Relaxed structures: Fm-3m LiI(100) on F-43m ScNiSb(100)

2 cells of LiI(100) on 2 of ScNiSb(100), with [010] along [001]; the film is strained by +1.6% and +1.6% in the plane and −0.8% along its normal. The learned potential PET-MAD placed the film on the substrate, for up to three pairs of terminations. DFT then relaxed up to 6 Å on each side of the interface, with the rest of the substrate held and the rest of the film rigid, and the same atoms of each slab alone.

The interface (14 I, 14 Li, 16 Ni, 16 Sb and 16 Sc atoms), relaxed in r2SCAN+rVV10:
76
Lattice="4.2891 4.2891 0 -4.2891 4.2891 0 0 0 57.6" pbc="T T F"
Ni 0.002 6.431 7.28
Sb -0.002 0.063 8.394
Sb -0.002 4.222 8.399
Sc -2.136 2.144 8.524
Sc 2.133 2.144 8.524
Ni -2.144 4.288 10.01
Ni 2.146 4.287 10.01
Sb -2.142 2.142 11.511
Sb 2.139 2.143 11.511
Sc 0 4.291 11.479
Sc 0.001 8.575 11.479
Ni 0 2.145 12.996
Ni 0 6.434 12.996
Sb 0 0 14.513
Sc -2.145 2.145 14.513
Sc 2.145 2.145 14.513
Sb 0 4.289 14.513
Ni -2.145 4.289 16.029
Ni 2.145 4.289 16.029
Sc 0 0 17.546
Sb -2.145 2.145 17.546
Sb 2.145 2.145 17.546
Sc 0 4.289 17.546
Ni 0 2.145 19.062
Ni 0 6.434 19.062
Sb 0 0 20.578
Sc -2.145 2.145 20.578
Sc 2.145 2.145 20.578
Sb 0 4.289 20.578
Ni -2.145 4.289 22.095
Ni 2.145 4.289 22.095
Sc 0 0 23.611
Sb -2.145 2.145 23.611
Sb 2.145 2.145 23.611
Sc 0 4.289 23.611
Ni 0 2.145 25.128
Ni 0 6.434 25.128
Sc -2.136 2.145 26.639
Sc 2.136 2.145 26.639
Sb 0 4.296 26.634
Sb -0.001 8.572 26.634
Ni -2.145 4.29 28.137
Ni 2.144 4.289 28.137
Sb -2.14 2.145 29.665
Sb 2.138 2.145 29.666
Sc -0.001 4.348 29.656
Sc -0.001 8.521 29.656
Ni -0.001 2.145 31.043
Li -1.968 6.435 32.513
Li 1.962 6.437 32.512
I -0.002 0.057 32.72
I -0.001 4.234 32.72
I -2.131 6.438 35.604
I 2.123 6.438 35.604
Li -0.014 0.053 35.696
Li -0.011 4.261 35.697
Li 2.14 2.147 38.573
I -0.004 4.292 38.573
I 4.285 4.292 38.573
Li 2.14 6.437 38.573
I 2.14 2.147 41.534
Li -0.004 4.292 41.534
Li 4.285 4.292 41.534
I 2.14 6.437 41.534
Li 2.14 2.147 44.495
I -0.004 4.292 44.495
I 4.285 4.292 44.495
Li 2.14 6.437 44.495
I 2.141 2.145 47.387
I 2.141 6.434 47.387
Li 0.011 0.012 47.51
Li 0.011 4.301 47.51
Li -2.142 2.151 50.17
Li 2.147 2.151 50.17
I -4.287 4.289 50.418
I 0.002 4.289 50.418

The strained slab of Fm-3m LiI(100) alone (14 I and 14 Li atoms), relaxed in r2SCAN+rVV10:
28
Lattice="4.2891 4.2891 0 -4.2891 4.2891 0 0 0 32" pbc="T T F"
I -0.001 4.285 7.117
I -0.001 8.574 7.117
Li 2.143 2.143 7.364
Li 2.143 6.432 7.364
Li -0.005 4.288 10.025
Li 4.284 4.288 10.025
I 2.14 2.142 10.146
I 2.14 6.431 10.146
Li 2.139 2.144 13.038
I -0.006 4.288 13.038
I 4.283 4.288 13.038
Li 2.139 6.433 13.038
I 2.139 2.144 15.999
Li -0.006 4.288 15.999
Li 4.283 4.288 15.999
I 2.139 6.433 15.999
Li 2.139 2.144 18.96
I -0.006 4.288 18.96
I 4.283 4.288 18.96
Li 2.139 6.433 18.96
I 2.14 2.141 21.852
I 2.14 6.43 21.852
Li -4.28 4.297 21.975
Li 0.009 4.297 21.975
Li -2.144 2.147 24.635
Li 2.145 2.147 24.635
I 0 4.285 24.883
I 0 8.574 24.883
